Relaxed structures from a DFT study of the aqueous equilibrium [Mn(NO3)(H2O)5]⁺ ⇌ [Mn(NO3)(OH)(H2O)4] + H⁺; ligand, in any protonation state: nitrate

They can include metastable forms and fragments. Learned potentials proposed many of the starting structures.

A dissolved species (10 H, 1 Mn, 1 N and 8 O atoms, charge +1, sextet), relaxed in B3LYP-D4 in a continuum of water:
20
pbc="F F F"
Mn -0.032 -0.293 -0.184
O -1.748 2.343 2.78
N -1.037 1.987 1.835
O -1.107 0.786 1.429
O -0.259 2.79 1.277
O 1.023 -1.359 -1.799
O -1.597 0.4 -1.591
O 1.348 -1.059 1.372
O -1.314 -2.045 0.202
O 1.208 1.478 -0.626
H 1.91 -1.053 -2.049
H 1.086 -2.326 -1.742
H -1.306 0.652 -2.483
H -2.147 1.138 -1.281
H 1.467 -0.489 2.15
H 2.247 -1.287 1.082
H -1.861 -2.366 -0.533
H -0.896 -2.835 0.582
H 0.857 2.138 0.016
H 2.157 1.4 -0.439

A dissolved species (8 H, 1 Mn, 1 N and 7 O atoms, charge +1, sextet), relaxed in B3LYP-D4 in a continuum of water:
17
pbc="F F F"
Mn 0.012 0 -0.017
O -1.627 2.275 2.746
N -1.116 1.569 1.887
O -1.494 1.607 0.679
O -0.179 0.76 2.156
O -0.698 -0.218 -2.055
O 1.759 -1.257 0.273
O -1.35 -1.617 0.545
O 1.366 1.628 -0.559
H -1.18 -1.025 -2.302
H -0.084 -0.04 -2.786
H 2.585 -1.034 -0.187
H 1.66 -2.22 0.194
H -1.326 -1.933 1.464
H -1.38 -2.415 -0.007
H 2.081 1.449 -1.191
H 0.971 2.47 -0.839

A dissolved species (8 H, 1 Mn, 1 N and 7 O atoms, charge +1, sextet), relaxed in B3LYP-D4 in a continuum of water:
17
pbc="F F F"
Mn 0.051 0.022 0.011
O -0.028 -2.17 0.807
N -1.116 -1.977 1.421
O -1.666 -2.862 2.063
O -1.611 -0.811 1.334
O 1.934 -0.268 -1.029
O 1.111 0.637 1.827
O -0.551 2.079 -0.327
O -1.122 -0.598 -1.734
H 2.073 -1.116 -1.482
H 0 2.801 0.016
H 0.591 1.061 2.53
H -0.87 -0.242 -2.602
H 2.21 0.414 -1.663
H -2.087 -0.504 -1.682
H 1.909 1.183 1.727
H -0.828 2.35 -1.218

A dissolved species (8 H, 1 Mn, 1 N and 7 O atoms, charge +1, sextet), relaxed in B3LYP-D4 in a continuum of water:
17
pbc="F F F"
Mn -0.02 -0.031 0.037
O -0.269 3.793 -0.85
N -0.174 2.607 -0.562
O 0.601 2.197 0.347
O -0.854 1.72 -1.164
O -1.652 0.238 1.475
O -1.05 -1.762 -0.768
O 1.536 -0.245 -1.492
O 1.3 -0.709 1.621
H -2.557 0.296 1.129
H -1.698 -0.375 2.227
H -1.626 -2.284 -0.185
H -0.557 -2.402 -1.305
H 1.281 -0.1 -2.417
H 2.076 -1.052 -1.491
H 1.519 -1.654 1.666
H 2.143 -0.238 1.732

A dissolved species (10 H, 1 Mn, 1 N and 8 O atoms, charge +1, sextet), relaxed in B3LYP-D4 in a continuum of water:
20
pbc="F F F"
Mn 0.297 -0.145 0.134
O -0.804 1.76 -0.246
N -1.957 1.955 -0.74
O -2.224 3.056 -1.232
O -2.806 1.037 -0.716
O 0.574 0.345 2.274
O 1.484 -1.97 0.489
O 0.108 -0.661 -2.011
O 2.122 0.985 -0.375
O -1.644 -1.065 0.584
H 2.008 1.933 -0.552
H -0.231 0.417 2.814
H 1.09 1.143 2.471
H 1.441 -2.369 1.374
H 1.377 -2.707 -0.135
H -0.524 -1.358 -2.248
H 0.92 -0.866 -2.502
H 2.87 0.924 0.241
H -1.819 -1.954 0.238
H -2.281 -0.459 0.137

A dissolved species (10 H, 1 Mn, 1 N and 8 O atoms, charge +1, sextet), relaxed in B3LYP-D4 in a continuum of water:
20
pbc="F F F"
Mn 0.272 -0.072 0.112
O -0.9 1.796 -0.22
N -2.072 1.955 -0.681
O -2.389 3.051 -1.155
O -2.886 1.008 -0.646
O 0.561 0.475 2.234
O 1.531 -1.86 0.42
O 0.024 -0.596 -2.025
O 2.04 1.121 -0.447
O -1.625 -1.063 0.612
H 1.919 2.084 -0.495
H 0.073 -0.043 2.894
H 1.471 0.532 2.569
H 1.425 -2.596 -0.204
H 1.526 -2.263 1.303
H 0.825 -0.754 -2.551
H -0.575 -1.33 -2.237
H 2.851 0.986 0.069
H -1.775 -1.954 0.26
H -2.294 -0.478 0.187

A dissolved species (8 H, 1 Mn, 1 N and 7 O atoms, charge +1, sextet), relaxed in B3LYP-D4 in a continuum of water:
17
pbc="F F F"
Mn 0.001 -0.012 -0.01
O -1.583 2.325 2.732
N -1.091 1.599 1.879
O -1.478 1.625 0.673
O -0.167 0.777 2.152
O -0.708 -0.237 -2.048
O 1.746 -1.27 0.283
O -1.359 -1.621 0.574
O 1.357 1.609 -0.58
H -1.12 -1.074 -2.32
H -0.109 0.013 -2.771
H 2.582 -1.029 -0.15
H 1.654 -2.23 0.168
H -1.307 -1.95 1.486
H -1.423 -2.41 0.012
H 2.046 1.429 -1.241
H 0.959 2.456 -0.839

A dissolved species with 12 outer waters (34 H, 1 Mn, 1 N and 20 O atoms, charge +1, sextet), relaxed in B3LYP-D4 in a continuum of water:
56
pbc="F F F"
Mn -0.364 0.257 0.698
O -2.446 3.609 2.598
N -1.471 2.934 2.27
O -1.635 1.723 1.925
O -0.314 3.417 2.28
O 0.819 -1.038 -0.706
O -1.621 0.574 -1.097
O 0.987 -0.487 2.29
O -1.891 -1.139 1.489
O 0.99 1.969 0.307
H 0.756 -0.651 -1.613
H 0.405 -1.938 -0.753
H -1.052 0.591 -1.908
H -2.257 1.336 -1.144
H 1.165 0.231 2.952
H 1.861 -0.715 1.887
H -2.423 -1.497 0.744
H -1.434 -1.922 1.874
H 0.709 2.648 0.956
H 1.959 1.804 0.496
O -4.331 1.207 1.242
H -3.426 1.301 1.61
H -4.411 0.264 1.031
O 1.332 1.646 3.925
H 2.254 1.941 3.979
H 0.883 2.325 3.384
O 0.305 0.382 -2.973
H 0.222 0.153 -3.927
H 0.706 1.282 -2.912
O 3.133 -1.143 0.751
H 3.59 -2.013 0.827
H 2.434 -1.234 0.064
O 3.574 1.518 0.812
H 4.142 1.819 0.087
H 3.594 0.531 0.771
O -3.465 2.534 -1.008
H -4.096 2.52 -1.743
H -3.935 2.106 -0.25
O 1.28 2.853 -2.307
H 0.652 3.563 -2.51
H 1.128 2.64 -1.356
O 4.432 -3.549 1.061
H 3.877 -4.192 1.53
H 4.658 -3.988 0.226
O -0.145 -3.156 2.216
H -0.119 -3.348 1.255
H 0.436 -2.381 2.339
O 0.05 -0.277 -5.641
H 0.595 -1.038 -5.897
H -0.854 -0.534 -5.881
O -2.81 -1.902 -0.984
H -3.674 -2.021 -1.405
H -2.501 -0.994 -1.217
O -0.51 -3.387 -0.596
H -1.399 -3.025 -0.82
H -0.344 -4.106 -1.224

A dissolved species with 12 outer waters (32 H, 1 Mn, 1 N and 19 O atoms, charge +1, sextet), relaxed in B3LYP-D4 in a continuum of water:
53
pbc="F F F"
Mn -0.125 0.045 -0.118
O -1.249 1.231 3.493
N -0.917 0.878 2.368
O -1.305 1.479 1.333
O -0.156 -0.127 2.188
O -0.867 0.708 -2.039
O 1.339 -1.416 -0.846
O -1.762 -1.393 0.016
O 1.392 1.614 -0.025
H -1.599 0.134 -2.373
H -0.192 0.827 -2.766
H 1.006 -1.89 -1.626
H 1.589 -2.133 -0.19
H -2.239 -1.496 -0.837
H -1.488 -2.295 0.347
H 2.053 1.475 -0.742
H 0.995 2.523 -0.145
O -4.364 1.128 -0.909
H -3.689 1.837 -0.955
H -4.249 0.714 -0.022
O -2.2 2.997 -1.336
H -1.711 2.214 -1.689
H -2.46 3.51 -2.116
O 1.848 -3.344 0.896
H 2.318 -4.101 0.514
H 2.361 -3.088 1.715
O -0.89 -3.669 1.086
H 0.095 -3.622 1.048
H -1.124 -4.495 0.636
O 0.159 3.974 -0.235
H -0.715 3.735 -0.628
H 0.555 4.602 -0.859
O 2.985 0.53 -1.959
H 2.656 -0.314 -1.579
H 3.949 0.452 -2.023
O 2.175 -0.214 3.789
H 1.278 -0.27 3.404
H 2.598 0.499 3.252
O 1.065 1.129 -3.826
H 1.854 0.907 -3.276
H 1.092 0.512 -4.573
O -3.879 -0.279 1.455
H -3.117 -0.745 1.042
H -4.548 -0.967 1.594
O -3.08 -0.803 -2.316
H -3.673 -0.124 -1.895
H -3.567 -1.184 -3.061
O 3.178 -2.634 3.11
H 4.129 -2.538 2.951
H 2.863 -1.727 3.371
O 3.117 1.803 2.166
H 2.509 1.738 1.393
H 4.004 1.675 1.796

A dissolved species (7 H, 1 Mn, 1 N and 7 O atoms, sextet), relaxed in B3LYP-D4 in a continuum of water:
16
pbc="F F F"
Mn -0.375 -0.189 0.219
O -1.151 1.796 -0.73
N -0.04 2.156 -1.216
O 0.947 1.4 -1.003
O 0.068 3.194 -1.865
O -1.83 -1.077 1.24
O 1.478 -1.422 0.341
O -0.706 -1.064 -1.832
O 0.284 1.078 1.957
H -2.386 -1.698 0.749
H 2.298 -0.934 0.527
H 1.462 -2.146 0.987
H 0.02 -1.613 -2.17
H -1.502 -1.614 -1.919
H 1.165 1.482 1.887
H 0.268 0.651 2.828

A dissolved species (9 H, 1 Mn, 1 N and 8 O atoms, sextet), relaxed in B3LYP-D4 in a continuum of water:
19
pbc="F F F"
Mn 0.112 -0.553 0.264
O 1.474 1.319 0.296
N 1.131 2.534 0.226
O 1.938 3.418 0.538
O -0.027 2.828 -0.16
O 0.887 -1.497 1.852
O -1.434 -2.137 -0.164
O 1.566 -1.39 -1.254
O -1.446 0.728 1.346
O -0.775 0.496 -1.553
H -1.212 -3.031 0.142
H -1.719 0.331 -1.704
H 1.255 -1.421 -2.174
H 1.404 -0.953 2.462
H -1.323 0.769 2.308
H -0.711 1.441 -1.3
H -1.697 -2.245 -1.092
H 1.906 -2.28 -1.068
H -1.329 1.644 1.035

A dissolved species (5 H, 1 Mn, 1 N and 6 O atoms, sextet), relaxed in B3LYP-D4 in a continuum of water:
13
pbc="F F F"
Mn -0.037 0.425 -0.418
O -0.48 0.357 1.792
N 0.718 0.505 2.191
O 1.595 0.617 1.29
O 0.996 0.538 3.382
O -2.074 -0.277 -0.772
O 0.863 -1.434 -1.075
O 0.15 2.028 -1.518
H -2.307 -0.543 -1.676
H 0.361 -2.252 -0.925
H 0.871 2.634 -1.296
H -2.426 -0.974 -0.195
H 1.769 -1.625 -0.781

A dissolved species (9 H, 1 Mn, 1 N and 8 O atoms, sextet), relaxed in B3LYP-D4 in a continuum of water:
19
pbc="F F F"
Mn -0.544 -0.216 0.13
O 0.313 -0.45 -1.997
N 1.248 0.172 -2.577
O 1.243 0.27 -3.811
O 2.172 0.68 -1.9
O -2.463 -0.596 -0.311
O 1.613 0.093 0.709
O -0.058 -2.403 0.474
O -0.584 2.007 -0.382
O -0.906 0.198 2.328
H -2.836 -0.095 -1.049
H 2.014 0.362 -0.151
H 1.779 0.826 1.321
H -0.822 -2.981 0.634
H 0.572 -2.608 1.183
H 0.289 2.426 -0.459
H -1.082 2.571 0.231
H -0.214 -0.098 2.941
H -1.734 -0.16 2.687

A dissolved species with 12 outer waters (33 H, 1 Mn, 1 N and 20 O atoms, sextet), relaxed in B3LYP-D4 in a continuum of water:
55
pbc="F F F"
Mn 0.582 0.708 0.198
O 1.427 2.9 0.448
N 0.927 4.032 0.206
O 1.263 5.012 0.88
O 0.092 4.155 -0.727
O 1.46 0.204 2.021
O -0.58 -1.055 -0.556
O 2.425 0.059 -0.87
O -1.213 1.415 1.342
O -0.245 1.611 -1.705
H -0.847 -1.724 0.126
H -1.185 1.336 -1.801
H 2.266 0.062 -1.845
H 2.406 0.411 2.016
H -0.881 1.737 2.217
H -0.233 2.58 -1.54
H -1.416 -0.702 -0.952
H 2.676 -0.873 -0.611
H -1.746 2.146 0.936
O 0.185 1.846 3.622
H 0.748 1.18 3.114
H -0.158 1.367 4.391
O -2.886 -0.653 2.08
H -2.266 0.079 1.85
H -2.373 -1.467 1.892
O -2.64 0.27 -1.755
H -2.974 -0.084 -2.593
H -3.41 0.262 -1.126
O 2.164 -4.13 -1.984
H 1.461 -3.531 -2.338
H 1.69 -4.906 -1.649
O -1.156 -2.781 1.437
H -1.324 -3.708 1.211
H -0.235 -2.742 1.815
O 1.483 0.235 -3.454
H 0.824 0.814 -3.012
H 1.076 -0.658 -3.409
O 0.358 -2.255 -2.835
H -0.002 -1.877 -1.993
H -0.415 -2.565 -3.331
O 3.056 -2.403 -0.013
H 2.481 -2.506 0.78
H 2.741 -3.076 -0.663
O 1.369 -2.362 2.211
H 1.698 -2.645 3.077
H 1.408 -1.337 2.204
O -4.579 0.17 0.116
H -4.044 -0.224 0.854
H -5.275 -0.478 -0.072
O 4.153 1.964 0.228
H 3.66 1.241 -0.219
H 3.435 2.565 0.491
O -2.573 3.438 0.146
H -3.072 3.084 -0.606
H -1.787 3.858 -0.252

A dissolved species with 12 outer waters (31 H, 1 Mn, 1 N and 19 O atoms, sextet), relaxed in B3LYP-D4 in a continuum of water:
52
pbc="F F F"
Mn -0.885 -0.06 0.527
O -2.342 1.789 0.343
N -1.489 2.531 -0.215
O -0.327 2.047 -0.363
O -1.763 3.664 -0.596
O -1.851 -1.572 1.501
O 1.144 -1.011 0.314
O -1.32 -0.518 -1.583
O -0.15 0.852 2.456
H -2.709 -1.863 1.135
H 1.779 -0.585 0.943
H 0.99 -1.932 0.638
H -0.471 -0.597 -2.072
H -1.797 -1.373 -1.738
H 0.809 0.638 2.552
H -0.629 0.372 3.18
O -0.755 -4.687 -1.093
H -0.422 -4.253 -0.265
H 0.013 -4.733 -1.683
O 0.237 3.603 2.295
H 0.211 4.005 3.176
H -0.014 2.661 2.436
O 2.87 2.993 1.542
H 1.957 3.309 1.736
H 3.018 3.13 0.576
O 0.006 -3.35 1.142
H -0.781 -2.737 1.355
H 0.213 -3.832 1.956
O -4.292 -2.442 0.204
H -3.763 -2.678 -0.594
H -4.625 -3.286 0.543
O 1.343 -0.63 -2.379
H 1.817 -1.298 -2.897
H 1.47 -0.866 -1.429
O 3.434 3.321 -1.149
H 2.755 2.85 -1.693
H 4.271 2.873 -1.345
O 2.532 0.417 2.142
H 2.755 1.364 1.911
H 3.206 0.114 2.769
O 1.393 2.113 -2.535
H 1.481 1.131 -2.57
H 0.71 2.252 -1.846
O 0.413 3.074 -4.939
H 0.784 2.73 -4.092
H 1.189 3.312 -5.468
O -1.763 -0.714 3.969
H -1.336 -1.385 4.523
H -1.877 -1.144 3.061
O -2.592 -2.89 -1.912
H -2.923 -3.117 -2.795
H -1.924 -3.591 -1.677
